Relaxed point defects in Be2Ge2AsP3 (C2)

Each is one defect in a periodic cell, named by the atoms that it adds and removes. Nearby atoms may have rearranged, and its site needn't be the most stable one. Unless it was free, the lattice is the bulk crystal's, which may come from another functional.

One interstitial Be atom (As6Be13Ge12P18, charge -2), loosely relaxed in r2SCAN:
49
Lattice="3.5369 -7.8521 4.6885 3.5369 7.8521 4.6885 -4.6647 0 9.3875" pbc="T T T"
P 1.169 -3.839 3.619
P 0.907 1.093 3.814
Be -0.654 -0.224 4.199
As 3.488 -6.756 4.695
As 3.537 -1.477 4.726
Be 1.629 2.508 5.288
Be 1.761 -2.688 5.355
P 0.093 -1.367 5.837
Ge 4.066 5.213 6.324
Ge 4.128 0.048 6.5
Ge 4.096 -5.441 6.614
P 2.42 -3.871 7.047
P 2.384 1.491 7.045
P 2.347 6.705 7.058
Ge 0.612 -5.199 7.612
Ge 0.625 0.065 7.616
Ge 0.596 5.333 7.6
P 4.666 -1.308 8.321
P -1.219 -3.942 8.397
P -1.161 1.408 8.366
Be 3.039 -2.691 8.738
Be 3.125 2.641 8.749
Be -2.785 0.062 8.857
As 1.179 -6.702 9.417
As 1.24 -1.478 9.352
As 1.358 3.83 9.362
Be -0.451 2.759 9.906
Be -0.613 -2.602 10.006
Be 5.219 -0.033 10.015
P 3.606 1.361 10.423
P 3.613 -3.907 10.45
P -2.257 -1.247 10.489
Ge 1.735 0.124 11.099
Ge 1.798 -5.165 11.176
Ge 1.819 5.268 11.253
Be -2.005 2.875 11.482
P 0.034 -3.757 11.719
P -0.122 1.587 11.767
P 0.173 6.827 11.796
Ge -1.623 5.433 12.211
Ge -1.727 -5.163 12.341
Ge -1.832 0.03 12.367
P 2.311 -1.198 12.954
Be 0.66 -2.509 13.34
Be 0.697 2.568 13.488
As -1.316 3.493 13.619
Be 2.917 -0.005 14.707
P 1.727 -3.421 14.861
P 1.275 1.336 15.168

One interstitial Be atom (As6Be13Ge12P18, charge -1, atomic moments summing to 0.4 μB), loosely relaxed in r2SCAN:
49
Lattice="3.5369 -7.8521 4.6885 3.5369 7.8521 4.6885 -4.6647 0 9.3875" pbc="T T T"
P 1.149 -3.879 3.62
P 1.138 1.344 3.645
Be -0.502 -0.021 4.088
As 3.548 -6.658 4.703
As 3.508 3.836 4.668
Be 1.781 -2.646 5.287
Be 1.72 2.631 5.299
P 0.152 -1.316 5.681
Ge 4.215 -5.141 6.472
Ge 4.128 0.054 6.511
Ge 4.126 5.319 6.467
P 2.37 1.503 7.017
P 2.366 6.729 7.049
P 2.424 -3.722 7.052
Ge 0.632 0.038 7.531
Ge 0.646 -5.131 7.621
Ge 0.621 5.293 7.613
P -1.181 -3.882 8.343
P -1.177 1.283 8.281
P 4.482 -1.111 8.524
Be 3.047 2.63 8.735
Be 2.952 -2.589 8.828
Be -2.864 0.005 8.759
As 1.212 -6.699 9.381
As 1.154 -1.407 9.38
As 1.256 3.777 9.373
Be -0.513 2.491 9.913
Be -0.632 -2.597 9.983
Be 5.256 0.106 10.079
P -2.131 3.803 10.241
P 3.603 -3.887 10.439
P -2.268 -1.255 10.432
P 3.641 1.445 10.443
Ge 1.839 0.117 11.144
Ge 1.8 -5.183 11.165
Ge 1.894 5.297 11.164
P 0.026 -3.755 11.679
P 0.057 1.495 11.719
P 0.099 6.652 11.695
Ge -1.719 -5.168 12.283
Ge -1.696 0.06 12.302
Ge -1.971 5.458 12.433
P 2.316 -1.303 13.051
Be 0.673 -2.677 13.411
Be 0.672 2.655 13.446
As -1.084 -1.481 14.086
Be 2.911 0.025 14.699
Be 2.121 -2.062 15.074
P 1.258 1.364 15.124

One interstitial Be atom (As16Be33Ge32P48, charge +2), loosely relaxed in r2SCAN:
129
Lattice="4.6647 10.4694 -9.3875 -4.6647 10.4694 9.3875 9.4062 10.4694 4.6832" pbc="T T T"
Ge 5.163 13.097 -7.578
Ge 7.537 15.726 -6.367
P 5.805 11.814 -5.748
Be 4.128 10.484 -5.32
As 8.213 14.226 -4.641
Be 6.372 13.086 -4.066
Be 6.386 18.342 -4.069
P 10.593 17.042 -3.658
P 4.739 9.211 -3.648
P 4.725 14.433 -3.635
Ge 2.878 7.991 -3.001
Ge 2.921 13.15 -2.906
Ge 8.791 15.775 -2.887
P 12.902 19.808 -2.368
P 7.031 11.944 -2.346
P 1.168 14.575 -2.349
P 7.029 17.191 -2.347
Ge 5.264 10.537 -1.789
Ge 5.272 15.766 -1.79
Ge 11.135 18.398 -1.824
P 3.491 6.583 -1.152
P 3.462 11.817 -1.06
P 9.34 14.428 -1.059
P 3.468 17.05 -1.062
P 9.329 19.67 -1.073
Be 1.802 5.235 -0.63
Be 1.812 10.479 -0.611
Be 7.674 13.094 -0.618
Be 1.811 15.715 -0.615
Be 7.676 18.329 -0.616
As 0.013 6.414 -0.012
As 5.877 9.027 -0.011
As -0.001 11.641 0.005
As 5.868 14.266 -0.007
As 0 16.883 0.002
As 11.726 16.879 -0.036
As 5.865 19.5 -0.011
As 11.731 22.123 -0.014
Be 4.056 5.338 0.593
Be 4.064 7.874 0.569
Be 4.056 13.101 0.602
Be 9.921 15.714 0.605
Be 4.056 18.331 0.602
Be 9.914 20.963 0.582
Be 4.031 23.544 0.627
Be 9.932 26.179 0.601
P 2.397 9.176 1.045
P 8.267 11.811 1.041
P 2.397 14.435 1.049
P 8.265 17.045 1.048
P 2.399 19.671 1.047
P 8.248 22.295 1.045
P 2.364 3.953 1.105
Ge 0.584 7.913 1.78
Ge 6.454 10.54 1.778
Ge 0.598 13.151 1.783
Ge 6.452 15.771 1.776
Ge 0.594 18.39 1.781
Ge 6.457 20.994 1.777
Ge 6.566 26.237 1.839
P 4.677 6.645 2.318
P -1.166 9.335 2.346
P 4.7 11.96 2.333
P 10.572 14.561 2.334
P 4.7 17.195 2.336
P 10.545 19.831 2.335
P 4.707 22.426 2.345
Ge 2.949 10.532 2.88
Ge 8.801 13.148 2.886
Ge 2.945 15.772 2.887
Ge 8.8 18.381 2.885
Ge 2.943 21.001 2.887
Ge 8.837 23.604 2.891
P 6.997 9.196 3.613
P 1.142 11.805 3.616
P 7.008 14.438 3.619
P 1.137 17.053 3.62
P 7.002 19.668 3.628
P 1.1 6.603 3.655
P 7.026 24.869 3.655
Be -0.541 5.236 4.092
Be 5.336 7.888 4.09
Be -0.516 10.474 4.077
Be 5.347 13.101 4.064
Be -0.521 15.722 4.057
Be 5.344 18.331 4.069
Be 5.351 23.546 4.083
As 3.522 9.04 4.683
As 9.397 11.635 4.664
As 3.534 14.266 4.671
As 3.538 19.512 4.681
Be 7.576 10.474 5.294
Be 1.735 13.083 5.278
Be 7.601 15.711 5.281
Be 1.729 18.341 5.27
Be 7.595 20.942 5.295
Be 7.6 26.186 5.3
P 5.927 11.822 5.734
P 0.062 14.409 5.702
P 5.947 17.052 5.731
P 0.059 9.203 5.753
P 5.938 22.279 5.752
Ge -1.742 7.915 6.485
Ge 4.126 10.541 6.475
Ge -1.747 13.143 6.469
Ge 4.147 15.762 6.451
Ge 4.128 21 6.477
P -3.496 9.346 7.035
P 2.355 11.956 7.025
P 8.209 14.579 7.034
P 2.414 17.22 6.999
P 8.239 25.036 7.022
Ge 0.659 15.8 7.463
Ge 0.604 10.534 7.596
Ge 6.451 13.146 7.591
Ge 6.484 18.377 7.581
Ge 6.481 23.619 7.59
P -1.198 11.832 8.323
P 4.654 14.446 8.32
P 4.683 19.664 8.315
Be -2.849 10.479 8.772
Be 3.019 13.076 8.75
Be 3.021 18.338 8.76
As 1.161 14.352 9.378
As 7.067 16.887 9.378
As 7.076 22.111 9.368
Be 5.263 20.947 9.983
P 3.633 17.081 10.437
Ge 4.16 18.4 12.3

One interstitial Be atom (As16Be33Ge32P48), loosely relaxed in r2SCAN:
129
Lattice="4.6647 10.4694 -9.3875 -4.6647 10.4694 9.3875 9.4062 10.4694 4.6832" pbc="T T T"
P 3.509 9.33 -7.044
P 5.809 11.819 -5.76
Be 4.15 10.476 -5.313
Be 4.078 15.708 -5.257
As 2.341 6.409 -4.692
As 2.341 11.641 -4.693
As 8.177 14.281 -4.731
Be 6.384 13.092 -4.085
Be 12.275 20.94 -4.096
Be 6.372 18.376 -4.02
P 10.6 17.04 -3.663
P 4.74 9.19 -3.639
P 4.724 14.423 -3.625
Ge 2.903 7.948 -2.913
Ge 2.926 13.133 -2.893
Ge 8.785 15.769 -2.924
P 7.033 11.955 -2.349
P 1.172 14.557 -2.341
P 7.036 17.189 -2.333
Ge 5.277 10.528 -1.794
Ge 5.273 15.766 -1.787
Ge 11.154 18.378 -1.813
P 3.511 6.542 -1.077
P 9.335 14.434 -1.079
P 3.47 17.05 -1.054
P 9.35 19.654 -1.066
P 3.472 11.801 -1.044
Be 1.785 5.193 -0.672
Be 1.811 10.469 -0.589
Be 7.679 13.095 -0.616
Be 1.816 15.704 -0.611
Be 7.688 18.325 -0.603
As 0.018 1.196 0.022
As 0.021 6.394 0.02
As 5.895 9.024 -0.008
As 0.003 11.64 0.011
As 5.872 14.267 0.002
As 0.005 16.877 -0.005
As 5.88 19.504 -0.01
Be 4.077 7.919 0.615
Be 4.063 13.092 0.615
Be 9.928 15.712 0.586
Be 4.068 18.334 0.606
Be 9.937 20.938 0.6
Be 4.137 23.494 0.569
Be 9.946 26.166 0.603
P 2.517 3.872 0.942
Be 3.261 5.854 0.919
P 8.282 22.27 1.045
P 2.402 9.187 1.078
P 8.271 11.815 1.051
P 2.402 14.427 1.061
P 8.272 17.041 1.062
P 2.405 19.665 1.055
Ge 0.615 2.729 1.797
Ge 0.577 7.912 1.831
Ge 6.467 10.53 1.789
Ge 0.595 13.147 1.795
Ge 6.463 15.764 1.797
Ge 0.601 18.377 1.783
Ge 6.48 20.988 1.786
Ge 6.564 26.23 1.77
P 4.746 6.629 2.303
P 4.709 11.95 2.346
P 10.579 14.549 2.296
P -1.163 14.575 2.348
P 4.708 17.195 2.342
P 4.722 22.406 2.336
P -1.17 4.115 2.368
P 10.556 19.815 2.358
Ge 2.944 10.538 2.906
Ge 8.821 13.143 2.901
Ge 2.96 15.763 2.9
Ge 8.814 18.369 2.912
Ge 2.949 21.003 2.895
Ge 8.825 23.597 2.894
Ge 2.743 5.405 3.006
P 7.007 9.184 3.62
P 1.139 11.816 3.643
P 7.02 14.429 3.638
P 1.149 17.043 3.628
P 7.013 19.659 3.636
P 7.03 24.885 3.626
P 0.969 6.663 3.787
Be 5.345 23.58 4.047
Be 5.331 7.858 4.051
Be -0.525 10.483 4.076
Be 5.361 13.091 4.079
Be -0.508 15.709 4.083
Be 5.349 18.33 4.081
As 3.531 9.024 4.689
As 3.55 14.26 4.69
As 3.538 19.507 4.69
Be 1.747 13.08 5.305
Be 7.6 15.709 5.311
Be 1.735 18.32 5.296
Be 7.583 20.956 5.295
Be 7.602 26.175 5.29
P 5.954 11.806 5.741
P 0.095 14.417 5.736
P 5.952 17.052 5.742
P 5.925 22.307 5.731
P 0.063 9.218 5.753
Ge -1.735 7.924 6.492
Ge 4.15 10.522 6.477
Ge -1.711 13.135 6.473
Ge 4.155 15.761 6.478
Ge 4.131 21.012 6.476
P -3.493 9.349 7.046
P 2.396 11.939 7.033
P 2.394 17.18 7.023
P 8.222 19.819 7.028
Ge 0.623 10.535 7.584
Ge 6.492 13.145 7.587
Ge 0.671 15.727 7.583
Ge 6.474 18.392 7.588
Ge 6.482 23.624 7.585
P -1.178 11.798 8.321
P 4.69 14.422 8.323
P 4.668 19.674 8.319
Be -2.848 10.483 8.783
Be 3.054 13.078 8.756
Be 3.037 18.316 8.758
As 1.265 14.247 9.384
As 7.048 16.9 9.392
As 7.072 22.116 9.371
Be 5.263 20.946 9.989
P 3.679 17.056 10.41
Ge 4.165 18.383 12.275

One interstitial Be atom (As16Be33Ge32P48, charge +1, atomic moments summing to 0.4 μB), relaxed in r2SCAN:
129
Lattice="4.6647 10.4694 -9.3875 -4.6647 10.4694 9.3875 9.4062 10.4694 4.6832" pbc="T T T"
P 3.507 9.333 -7.051
Ge 7.516 15.755 -6.341
P 5.811 11.825 -5.768
Be 4.146 10.483 -5.321
Be 4.108 15.706 -5.28
As 2.338 11.645 -4.701
As 8.221 14.223 -4.65
Be 6.379 13.08 -4.075
Be 6.381 18.348 -4.058
P 10.596 17.043 -3.667
P 4.742 9.201 -3.646
P 4.729 14.425 -3.632
Ge 2.891 7.974 -2.955
Ge 2.923 13.142 -2.906
Ge 8.798 15.773 -2.893
P 1.18 4.077 -2.369
P 7.033 11.946 -2.344
P 1.171 14.567 -2.349
P 7.035 17.189 -2.346
Ge 5.27 10.532 -1.795
Ge 5.275 15.766 -1.792
Ge 11.153 18.383 -1.82
P 3.523 6.564 -1.138
P 3.47 11.813 -1.058
P 9.345 14.427 -1.061
P 3.472 17.05 -1.06
P 9.348 19.659 -1.076
Be 1.782 5.23 -0.672
Be 1.806 10.489 -0.61
Be 7.678 13.094 -0.614
Be 1.815 15.709 -0.616
Be 7.687 18.328 -0.616
As 0.011 1.185 0
As 0.009 6.411 -0.004
As 5.899 9.029 -0.014
As -0.002 11.648 0.004
As 5.871 14.267 -0.004
As 0.002 16.876 -0.003
As 11.742 16.879 -0.02
As 5.877 19.499 -0.013
Be 4.064 7.95 0.581
Be 4.061 13.096 0.606
Be 9.931 15.714 0.6
Be 4.064 18.332 0.603
Be 9.929 20.948 0.586
Be 4.111 23.528 0.59
Be 9.936 26.172 0.599
Be 3.282 5.913 0.829
P 8.272 11.812 1.048
P 8.272 17.044 1.05
P 8.274 22.279 1.04
P 2.471 3.933 1.052
P 2.392 9.21 1.058
P 2.402 14.431 1.052
P 2.403 19.666 1.052
Ge 0.559 2.7 1.793
Ge 0.59 7.913 1.796
Ge 6.461 10.537 1.784
Ge 0.597 13.153 1.787
Ge 6.461 15.77 1.784
Ge 0.598 18.38 1.78
Ge 6.475 20.991 1.777
Ge 6.524 26.208 1.77
P 4.691 6.645 2.308
P 4.705 11.958 2.339
P 4.705 17.193 2.338
P 10.548 19.828 2.343
P 4.718 22.412 2.338
Ge 2.943 10.545 2.897
Ge 8.812 13.148 2.893
Ge 2.952 15.766 2.892
Ge 8.803 18.382 2.891
Ge 2.949 21.001 2.891
Ge 8.828 23.605 2.886
P 7.004 9.186 3.612
P 1.138 11.816 3.631
P 7.013 14.434 3.625
P 1.145 17.047 3.623
P 7.007 19.666 3.63
P 7.024 24.883 3.628
P 1.066 6.607 3.694
Be 5.321 7.878 4.063
Be -0.518 10.476 4.078
Be 5.355 13.095 4.073
Be -0.511 15.713 4.07
Be 5.346 18.331 4.072
Be 5.368 23.548 4.065
As 3.523 9.035 4.682
As -2.329 11.642 4.688
As 3.545 14.264 4.679
As 3.536 19.506 4.686
Be 7.598 10.469 5.289
Be 1.744 13.082 5.292
Be 7.596 15.711 5.293
Be 1.732 18.323 5.288
Be 7.596 20.944 5.296
Be 7.598 26.177 5.288
P 5.945 11.809 5.734
P 0.086 14.415 5.719
P 5.95 17.053 5.733
P 5.937 22.281 5.747
P 0.061 9.203 5.751
Ge -1.741 7.918 6.487
Ge 4.141 10.531 6.472
Ge -1.711 13.133 6.473
Ge 4.155 15.759 6.465
Ge 4.128 21 6.478
P 2.383 11.946 7.027
P 8.22 14.587 7.039
P 2.401 17.183 7.012
P 8.237 19.804 7.031
P 8.24 25.042 7.024
Ge 0.622 10.531 7.587
Ge 6.476 13.144 7.583
Ge 0.679 15.729 7.55
Ge 6.48 18.382 7.583
Ge 6.487 23.618 7.588
P -1.184 11.805 8.324
P 4.681 14.429 8.318
P 4.675 19.664 8.318
Be -2.847 10.475 8.776
Be 3.04 13.083 8.753
Be 3.033 18.312 8.756
As 1.236 14.252 9.368
As 7.061 16.891 9.382
Be 5.265 20.943 9.986
P 3.635 17.052 10.426
P 5.906 19.811 11.724
Ge 4.159 18.378 12.282
